Relaxed surfaces of Mg2HfZrO6 (R3)

Miller indices refer to the conventional cell with roughly a = 5.3 Å, c = 14.1 Å. A slab's termination, or an adsorbate's site, needn't be the most stable one. Unless it was free, the lattice is the bulk crystal's, which may come from another functional.

A (0001) slab (3 Hf, 6 Mg, 18 O and 3 Zr atoms), relaxed in r2SCAN with the first 10 atoms held:
30
Lattice="5.319 0 0 -2.6595 4.6064 0 0 0 28.5138" pbc="T T F"
Mg 0 3.071 12.206
O 1.6 0.033 13.081
O 4.491 1.369 13.081
O 1.888 3.204 13.081
Hf 2.66 1.535 13.915
Zr 0 0 14.602
O 3.461 0.164 15.401
O 1.071 1.527 15.401
O 3.447 2.916 15.401
Mg 0 3.071 16.308
Mg 0 0 8.086
O 1.867 0.074 8.384
O 4.321 1.58 8.384
O 1.79 2.952 8.384
Hf 0 3.071 9.253
Zr 2.66 1.535 9.743
O 0.824 1.676 10.68
O -1.62 3.054 10.68
O 0.796 4.482 10.68
Mg 0 0 11.608
Mg 2.66 1.535 16.878
O -0.79 1.641 17.819
O 1.633 3.101 17.819
O -0.843 4.47 17.819
Hf 0 0 18.753
Zr 0 3.071 19.266
O 0.794 1.437 20.112
O -1.812 3.2 20.112
O 1.018 4.576 20.112
Mg 2.66 1.535 20.392

A (10-14) slab (4 Hf, 8 Mg, 24 O and 4 Zr atoms), relaxed in r2SCAN with the first 18 atoms held:
40
Lattice="5.319 0 0 0 7.7375 0 0 0 26.1552" pbc="T T F"
O 0.802 3.222 11.131
O 4.548 7.134 11.123
Mg 0 5.122 11.445
Hf 0 1.229 11.477
Zr 2.66 2.865 11.865
Mg 2.66 6.708 11.899
O 1.831 0.854 12.239
O 3.447 4.693 12.259
O 4.259 1.914 13.052
O 1.071 5.796 13.103
O 1.888 3.053 13.925
O 3.461 6.878 13.932
Mg 2.66 1.041 14.246
Hf 2.66 4.885 14.278
Mg 0 2.627 14.701
Zr 0 6.522 14.667
O 4.491 4.51 15.041
O 0.787 0.612 15.06
O 1.065 6.226 7.577
O 1.952 3.418 8.396
O 3.409 7.41 8.355
Hf 2.495 5.331 8.621
Mg 2.547 1.467 8.814
Zr 5.222 6.937 8.978
Mg 0.135 3.167 9.232
O 4.447 4.934 9.293
O 0.697 1.09 9.407
O 3.745 2.172 10.29
O 1.587 5.934 10.258
O 3.747 1.774 15.892
O 1.588 5.541 15.852
O 4.636 6.661 16.75
O 0.853 2.795 16.869
Mg 5.192 4.58 16.927
Hf 0.102 0.809 17.154
Mg 2.777 6.281 17.342
Zr 2.838 2.409 17.555
O 1.883 0.304 17.801
O 3.378 4.335 17.78
O 4.257 1.477 18.576

A (10-17) slab (6 Hf, 12 Mg, 36 O and 6 Zr atoms), relaxed in r2SCAN with the first 24 atoms held:
60
Lattice="5.319 0 0 -2.6595 11.7334 0 0 0 26.9621" pbc="T T F"
O 1.831 0.628 11.536
Mg 2.66 8.803 11.593
O 3.461 6.883 11.742
Mg 0 10.452 11.655
O 4.259 1.852 12.072
Zr 0 6.712 12.54
O 0.787 8.581 12.485
O 1.888 3.167 12.648
Hf 2.66 5.03 12.553
O -1.589 9.854 13.043
Mg 2.66 1.289 13.441
O -0.828 4.848 13.384
Mg 0 2.938 13.503
O 0.802 11.102 13.589
O 1.6 6.072 13.92
O 0.787 1.068 14.333
Hf 0 9.249 14.401
Zr 2.66 10.932 14.387
O -0.771 7.386 14.495
O 3.73 2.34 14.89
O 1.831 9.068 15.231
Mg 0 5.509 15.288
O 0.802 3.589 15.437
Mg 2.66 7.158 15.351
O -1.495 8.8 7.586
O 0.867 10.035 8.014
Mg 0.045 11.708 8.458
Hf -0.065 8.212 8.829
Zr 2.689 9.849 8.773
O -1.825 11.727 8.804
O -0.644 6.313 9.037
O 3.642 1.377 9.367
O 1.866 8.02 9.602
Mg 2.858 6.325 9.918
O 0.79 2.768 9.956
Mg -0.064 4.595 9.955
O -0.999 9.238 10.242
Hf -0.018 0.835 10.568
O 3.38 4.39 10.578
Zr 2.626 2.477 10.726
O 1.879 10.666 10.756
O 1.101 5.649 11.192
O -1.087 10.282 15.753
Hf 0.03 1.75 16.226
O 3.441 5.3 16.203
Zr 2.674 3.383 16.403
O 1.948 11.578 16.382
O 1.013 6.694 16.713
O 1.846 1.439 17.007
Mg 2.461 9.636 17.041
Mg 0.065 11.364 16.999
O 3.434 7.93 17.354
O 4.356 2.825 17.598
O 0.65 9.662 17.938
Hf 2.635 6.109 18.144
Zr 0.075 7.748 18.148
O 1.833 4.241 18.166
Mg -0.041 4.244 18.515
O -0.895 5.901 18.94
O 1.504 7.123 19.368

A (01-15) slab (5 Hf, 10 Mg, 30 O and 5 Zr atoms), relaxed in r2SCAN with the first 18 atoms held:
50
Lattice="5.319 0 0 2.6595 9.0049 0 0 0 26.7582" pbc="T T F"
Hf 5.319 3.356 11.49
O 4.259 1.639 11.565
Mg 2.66 8.85 11.638
O 6.106 5.31 12.036
O 1.888 0.416 12.315
Mg 2.66 5.916 12.728
O 3.73 4.126 12.762
Zr 2.66 2.406 12.878
O 7.15 7.856 13.274
O 6.121 2.963 13.475
Hf 5.319 8.434 13.897
Mg 5.319 4.922 14.045
O 4.259 6.717 13.972
O 3.447 1.383 14.444
O 1.888 5.494 14.722
Mg 5.319 1.988 15.135
O 1.071 0.198 15.169
Zr 2.66 7.484 15.286
O 7.695 8.527 7.413
O 0.94 3.056 7.811
Mg 5.465 4.778 8.144
Zr 5.271 1.347 8.198
O 4.482 6.487 8.491
O 3.497 1.859 8.761
Hf 2.744 7.343 8.952
O 1.697 5.561 9.069
Mg 2.58 3.608 9.213
O 0.826 0.284 9.68
O 4.549 4.286 9.893
Mg 2.691 0.824 10.32
O 6.424 8.056 10.283
Zr 5.331 6.373 10.458
O 1.817 2.767 10.879
O 3.501 6.929 11.056
O 4.445 3.886 15.721
O 6.138 8.049 15.883
Hf 2.64 4.476 16.319
Mg 2.625 1.008 16.433
O 1.567 2.79 16.471
O 3.437 6.514 16.878
O 4.508 1.495 17.086
Mg 5.393 7.231 17.552
O 6.287 5.284 17.687
Zr 5.228 3.49 17.838
O 4.457 8.972 17.982
O 3.476 4.337 18.291
Hf 5.359 0.475 18.56
Mg 2.51 6.064 18.627
O 7.032 7.786 18.945
O 5.584 2.272 19.37
